Relaxed structures: F-43m CdS(110) on Fd-3m CoAl2O4(110)

2 cells of CdS(110) on 1 of CoAl2O4(110), with [001] along [1-10]; the film is strained by −2.7% and −2.7% in the plane and +3.0% along its normal. The learned potential PET-MAD placed the film on the substrate, for up to three pairs of terminations. DFT then relaxed up to 6 Å on each side of the interface, with the rest of the substrate held and the rest of the film rigid, and the same atoms of each slab alone.

The interface (28 Al, 22 Cd, 14 Co, 56 O and 22 S atoms), relaxed in r2SCAN+rVV10:
142
Lattice="5.7049 0 0 0 8.0679 0 0 0 56" pbc="T T F"
O 2.859 3.457 6.763
O 2.854 6.868 7.243
Al 2.854 5.051 7.289
Co 2.853 2.072 8.066
O 1.371 0.87 8.514
O 4.334 0.868 8.515
O 1.527 5.236 8.518
O 4.176 5.238 8.521
Al 1.568 7.185 8.585
Al 4.139 7.184 8.588
Co 5.703 4.154 8.65
O 0.001 7.143 9.575
Al 0 1.057 9.714
O 2.852 6.906 9.865
O 0 2.91 10.02
O 2.853 3.168 10.019
Al 2.852 5.024 9.982
O 1.244 1.122 11.3
O 4.46 1.121 11.299
Al 1.44 2.994 11.292
Al 4.265 2.995 11.292
O 1.56 4.929 11.326
O 4.144 4.93 11.327
Co 0 6.098 11.287
Co 2.852 0.091 11.366
O 0 2.91 12.561
O 2.852 3.141 12.561
Al 0 1.008 12.724
Al 2.852 5.042 12.724
O 2.852 6.944 12.888
O 0 7.175 12.888
O 1.263 0.893 14.151
O 4.442 0.893 14.151
Co 2.852 2.017 14.151
Co 0 4.034 14.151
O 1.59 5.158 14.151
O 4.115 5.158 14.151
Al 1.426 7.059 14.151
Al 4.279 7.059 14.151
O 2.852 6.944 15.413
O 0 7.175 15.413
Al 0 1.008 15.577
Al 2.852 5.042 15.577
O 0 2.91 15.74
O 2.852 3.141 15.74
Co 2.852 0 17.003
O 1.263 1.124 17.003
O 4.442 1.124 17.003
Al 1.426 3.025 17.003
Al 4.279 3.025 17.003
O 1.59 4.927 17.003
O 4.115 4.927 17.003
Co 0 6.051 17.003
O 0 2.91 18.266
O 2.852 3.141 18.266
Al 0 1.008 18.429
Al 2.852 5.042 18.429
O 2.852 6.944 18.593
O 0 7.175 18.593
O 1.263 0.893 19.855
O 4.442 0.893 19.855
Co 2.852 2.017 19.855
Co 0 4.034 19.855
O 1.59 5.158 19.855
O 4.115 5.158 19.855
Al 1.426 7.059 19.855
Al 4.279 7.059 19.855
O 2.852 6.944 21.118
O 0 7.175 21.118
Al 0 1.008 21.282
Al 2.852 5.042 21.282
O 0 2.91 21.445
O 2.852 3.141 21.445
Co 2.851 0.08 22.649
O 1.246 1.139 22.706
O 4.467 1.132 22.733
Al 1.426 3.013 22.71
Al 4.283 3.012 22.719
O 1.572 4.922 22.665
O 4.134 4.927 22.661
Co 0.006 6.082 22.732
O 0.005 2.941 24.008
O 2.855 3.157 23.988
Al 2.852 5.042 24.011
O 2.838 6.921 24.166
Al 0.031 1.073 24.256
O 0.027 7.192 24.391
O 1.573 5.192 25.434
O 4.197 5.191 25.392
Al 4.2 7.117 25.365
O 1.402 0.888 25.471
O 4.336 0.865 25.528
Al 1.525 7.168 25.521
Co 0.033 3.991 25.648
Co 2.811 2.167 25.766
Al 2.877 5.107 26.641
O 2.962 6.906 26.742
O 3.073 3.543 27.298
S 0.297 2.763 27.628
S 0.197 6.713 27.749
Cd 4.515 0.762 27.839
Cd 4.835 4.583 28.725
Cd 1.951 3.035 29.484
Cd 1.57 7.173 29.81
S 3.205 0.955 29.931
S 3.038 5.145 30.257
S 0.451 3.015 31.866
S 0.303 7.108 32.011
Cd 4.563 1.1 32.08
Cd 4.682 4.992 32.203
S 3.141 1.034 34.146
Cd 1.636 3.05 34.147
S 3.141 5.067 34.146
Cd 1.636 7.084 34.147
Cd 4.489 1.033 36.282
S 0.288 3.05 36.281
Cd 4.489 5.067 36.282
S 0.288 7.085 36.281
S 3.141 1.034 38.415
Cd 1.636 3.05 38.416
S 3.141 5.067 38.415
Cd 1.636 7.084 38.416
S 0.288 3.05 40.549
S 0.288 7.085 40.549
Cd 4.489 1.033 40.55
Cd 4.489 5.067 40.55
S 3.141 1.034 42.684
Cd 1.636 3.05 42.685
S 3.141 5.067 42.684
Cd 1.636 7.084 42.685
Cd 4.537 1.042 44.761
Cd 4.537 5.076 44.761
S 0.336 3.061 44.852
S 0.336 7.095 44.852
S 3.143 1.054 46.867
S 3.143 5.088 46.867
Cd 1.644 3.07 47.065
Cd 1.644 7.104 47.065
Cd 4.924 1.057 48.571
Cd 4.924 5.091 48.571
S 0.427 3.073 49.249
S 0.427 7.107 49.249

The strained slab of F-43m CdS(110) alone (22 Cd and 22 S atoms), relaxed in r2SCAN+rVV10:
44
Lattice="5.7049 0 0 0 8.0679 0 0 0 35.84" pbc="T T F"
S 0.422 3.069 7.087
S 0.421 7.103 7.087
Cd 4.918 1.052 7.764
Cd 4.918 5.086 7.764
Cd 1.637 3.066 9.271
Cd 1.638 7.1 9.27
S 3.137 1.049 9.468
S 3.137 5.083 9.468
S 0.33 3.056 11.485
S 0.331 7.09 11.485
Cd 4.532 1.038 11.573
Cd 4.532 5.072 11.573
S 3.135 1.029 13.651
Cd 1.631 3.045 13.652
S 3.135 5.063 13.651
Cd 1.631 7.079 13.652
Cd 4.483 1.028 15.786
S 0.283 3.046 15.785
Cd 4.483 5.062 15.786
S 0.283 7.08 15.785
S 3.135 1.029 17.919
Cd 1.631 3.045 17.92
S 3.135 5.063 17.919
Cd 1.631 7.079 17.92
Cd 4.483 1.028 20.055
S 0.283 3.046 20.054
Cd 4.483 5.062 20.055
S 0.283 7.08 20.054
S 3.135 1.029 22.188
Cd 1.631 3.045 22.189
S 3.135 5.063 22.188
Cd 1.631 7.079 22.189
Cd 4.532 1.038 24.266
Cd 4.532 5.072 24.266
S 0.33 3.056 24.357
S 0.33 7.09 24.357
S 3.138 1.049 26.372
S 3.138 5.083 26.372
Cd 1.638 3.066 26.569
Cd 1.638 7.1 26.569
Cd 4.919 1.052 28.076
Cd 4.919 5.086 28.076
S 0.421 3.069 28.753
S 0.421 7.103 28.753
